Relaxed crystal structures

Li2NiO2 (P-3m1), relaxed in HSE06:
{"group": "P-3m1", "cell": {"a": 3.084, "c": 5.023}, "sites": [["Li", "2d", "1/3", "2/3", 0.3578], ["Ni", "1a", 0, 0, 0], ["O", "2d", "1/3", "2/3", 0.766]]}
